Relaxed structures: P-4m2 InGaSb2(001) [zincblende (100)] on I4/mmm Ca4As2O(001)

2 cells of InGaSb2(001) on 2 of Ca4As2O(001), with [110] along [1-10]; the film is strained by +1.9% and +1.9% in the plane and −2.0% along its normal. The learned potential PET-MAD placed the film on the substrate, for up to three pairs of terminations. DFT then relaxed up to 6 Å on each side of the interface, with the rest of the substrate held and the rest of the film rigid, and the same atoms of each slab alone.

The interface (12 As, 24 Ca, 8 Ga, 8 In, 6 O and 16 Sb atoms), relaxed in r2SCAN+rVV10:
74
Lattice="4.5304 4.5304 0 -4.5304 4.5304 0 0 0 60.48" pbc="T T F"
Ca 0.002 0.004 7.475
Ca 0.002 4.535 7.475
As 2.263 2.263 7.881
As 2.263 6.793 7.881
O -0.001 4.529 9.946
O 4.53 4.529 9.946
Ca -0.003 2.265 9.995
Ca -2.268 4.53 9.993
Ca 2.263 4.53 9.993
Ca -0.003 6.795 9.995
As -2.265 2.265 12.093
As 2.265 2.265 12.093
Ca 0 0 12.623
Ca 0 4.53 12.623
Ca -2.265 2.265 15.038
Ca 2.265 2.265 15.038
As 0 0 15.567
As 0 4.53 15.567
O -2.265 2.265 17.67
Ca 0 2.265 17.67
O 2.265 2.265 17.67
Ca -2.265 4.53 17.67
Ca 2.265 4.53 17.67
Ca 0 6.795 17.67
As 0 0 19.772
As 0 4.53 19.772
Ca -2.265 2.265 20.302
Ca 2.265 2.265 20.302
Ca 0 0 22.717
Ca 0 4.53 22.717
As -2.265 2.265 23.246
As 2.265 2.265 23.246
Ca 2.262 4.503 25.336
Ca -2.268 4.559 25.342
Ca -0.046 6.796 25.335
Ca 0.018 2.265 25.355
O -0.004 4.537 25.363
O -0.004 9.055 25.364
As 2.224 2.267 27.35
As 2.245 6.796 27.473
Ca -4.479 4.484 27.969
Ca 0.064 4.572 27.971
Ga -1.692 2.271 29.902
Sb 3.109 4.345 30.772
Sb -1.422 4.731 30.768
In 0.807 4.506 32.5
In -3.721 4.567 32.501
Sb 0.925 6.802 34.142
Sb 0.928 2.272 34.185
Ga -1.339 2.272 35.611
Ga -1.339 6.803 35.611
Sb -1.343 4.537 37.069
Sb 3.187 4.537 37.069
In -3.609 4.535 38.742
In 0.922 4.535 38.742
Sb 0.925 2.269 40.413
Sb 0.925 6.8 40.413
Ga -1.339 2.272 41.873
Ga -1.339 6.803 41.873
Sb -1.343 4.537 43.331
Sb 3.187 4.537 43.331
In -3.609 4.535 45.004
In 0.922 4.535 45.004
Sb 0.925 2.269 46.676
Sb 0.925 6.8 46.676
Ga -1.339 2.272 48.135
Ga -1.339 6.803 48.135
Sb -1.34 4.539 49.569
Sb 3.19 4.538 49.571
In -3.603 4.536 51.263
In 0.925 4.536 51.262
Sb 0.691 2.272 53.014
Ga -1.329 6.8 53.034
Sb 1.18 6.801 53.015

The strained slab of P-4m2 InGaSb2(001) [zincblende (100)] alone (8 Ga, 8 In and 16 Sb atoms), relaxed in r2SCAN+rVV10:
32
Lattice="4.5304 4.5304 0 -4.5304 4.5304 0 0 0 35.84" pbc="T T F"
Sb 3.153 4.295 6.739
Sb -1.378 4.785 6.741
Ga -1.378 2.275 6.76
In -3.644 4.539 8.521
In 0.887 4.539 8.52
Sb 0.89 2.274 10.207
Sb 0.885 6.804 10.207
Ga -1.377 2.271 11.653
Ga -1.377 6.801 11.653
Sb -1.381 4.536 13.111
Sb 3.149 4.536 13.111
In -3.647 4.534 14.784
In 0.884 4.534 14.784
Sb 0.887 2.268 16.456
Sb 0.887 6.799 16.456
Ga -1.377 2.271 17.916
Ga -1.377 6.801 17.916
Sb -1.381 4.536 19.373
Sb 3.149 4.536 19.373
In -3.647 4.534 21.047
In 0.884 4.534 21.047
Sb 0.887 2.268 22.718
Sb 0.887 6.799 22.718
Ga -1.377 2.271 24.178
Ga -1.377 6.801 24.178
Sb -1.378 4.538 25.611
Sb 3.152 4.537 25.614
In -3.64 4.535 27.305
In 0.887 4.535 27.305
Sb 0.653 2.271 29.056
Ga -1.367 6.798 29.076
Sb 1.142 6.8 29.057

The interface (12 As, 24 Ca, 8 Ga, 8 In, 6 O and 16 Sb atoms), relaxed in r2SCAN+rVV10:
74
Lattice="4.5304 4.5304 0 -4.5304 4.5304 0 0 0 60.48" pbc="T T F"
Ca 0.002 0.004 7.542
Ca 0.002 4.535 7.542
As 2.263 2.263 7.948
As 2.263 6.793 7.948
O -0.001 4.529 10.013
O 4.53 4.529 10.013
Ca -0.003 2.265 10.062
Ca -2.268 4.53 10.06
Ca 2.263 4.53 10.06
Ca -0.003 6.795 10.062
As -2.265 2.265 12.16
As 2.265 2.265 12.16
Ca 0 0 12.69
Ca 0 4.53 12.69
Ca -2.265 2.265 15.105
Ca 2.265 2.265 15.105
As 0 0 15.634
As 0 4.53 15.634
O -2.265 2.265 17.737
Ca 0 2.265 17.737
O 2.265 2.265 17.737
Ca -2.265 4.53 17.737
Ca 2.265 4.53 17.737
Ca 0 6.795 17.737
As 0 0 19.839
As 0 4.53 19.839
Ca -2.265 2.265 20.369
Ca 2.265 2.265 20.369
Ca 0 0 22.784
Ca 0 4.53 22.784
As -2.265 2.265 23.314
As 2.265 2.265 23.314
O -0.002 4.541 25.418
Ca 2.263 4.502 25.41
Ca -2.267 4.558 25.408
Ca -0.032 6.795 25.367
O -0.001 9.049 25.424
Ca 0.013 2.265 25.451
As 2.234 2.264 27.455
As 2.264 6.795 27.529
Ca 0.026 4.661 28.012
Ca 0.03 8.933 28.006
In -1.336 2.262 30.102
Sb 3.649 4.201 31.031
Sb -0.881 4.85 31.035
Ga 1.343 4.486 32.524
Ga -3.189 4.561 32.525
Sb 1.404 2.259 34.005
Sb 1.424 6.789 33.962
In -0.852 2.257 35.647
In -0.852 6.788 35.647
Sb -0.848 4.522 37.318
Sb 3.683 4.522 37.318
Ga -3.112 4.525 38.778
Ga 1.418 4.525 38.778
Sb 1.414 2.26 40.236
Sb 1.414 6.79 40.236
In -0.852 2.257 41.91
In -0.852 6.788 41.91
Sb -0.848 4.522 43.581
Sb 3.683 4.522 43.581
Ga -3.112 4.525 45.041
Ga 1.418 4.525 45.041
Sb 1.414 2.26 46.498
Sb 1.414 6.79 46.498
In -0.852 2.257 48.172
In -0.852 6.788 48.172
Sb -0.847 4.542 49.835
Sb 3.683 4.503 49.835
Ga -3.115 4.523 51.335
Ga 1.419 4.522 51.335
Sb 1.005 2.26 52.854
Sb 1.845 6.789 52.857
In -0.84 6.779 52.967

The strained slab of P-4m2 InGaSb2(001) [zincblende (100)] alone (8 Ga, 8 In and 16 Sb atoms), relaxed in r2SCAN+rVV10:
32
Lattice="4.5304 4.5304 0 -4.5304 4.5304 0 0 0 35.84" pbc="T T F"
In -0.87 2.257 6.706
Sb 3.66 4.107 6.944
Sb -0.872 4.937 6.943
Ga -3.137 4.522 8.496
Ga 1.394 4.521 8.495
Sb 1.383 2.256 9.987
Sb 1.406 6.786 9.988
In -0.871 2.252 11.648
In -0.871 6.782 11.648
Sb -0.867 4.517 13.319
Sb 3.663 4.517 13.319
Ga -3.131 4.519 14.779
Ga 1.399 4.519 14.779
Sb 1.395 2.255 16.237
Sb 1.395 6.785 16.237
In -0.871 2.252 17.91
In -0.871 6.782 17.91
Sb -0.867 4.517 19.581
Sb 3.663 4.517 19.581
Ga -3.131 4.519 21.041
Ga 1.399 4.519 21.041
Sb 1.395 2.255 22.499
Sb 1.395 6.785 22.499
In -0.871 2.252 24.172
In -0.871 6.782 24.172
Sb -0.866 4.536 25.835
Sb 3.664 4.498 25.836
Ga -3.134 4.517 27.336
Ga 1.4 4.516 27.336
Sb 0.985 2.255 28.855
Sb 1.826 6.784 28.858
In -0.859 6.773 28.968
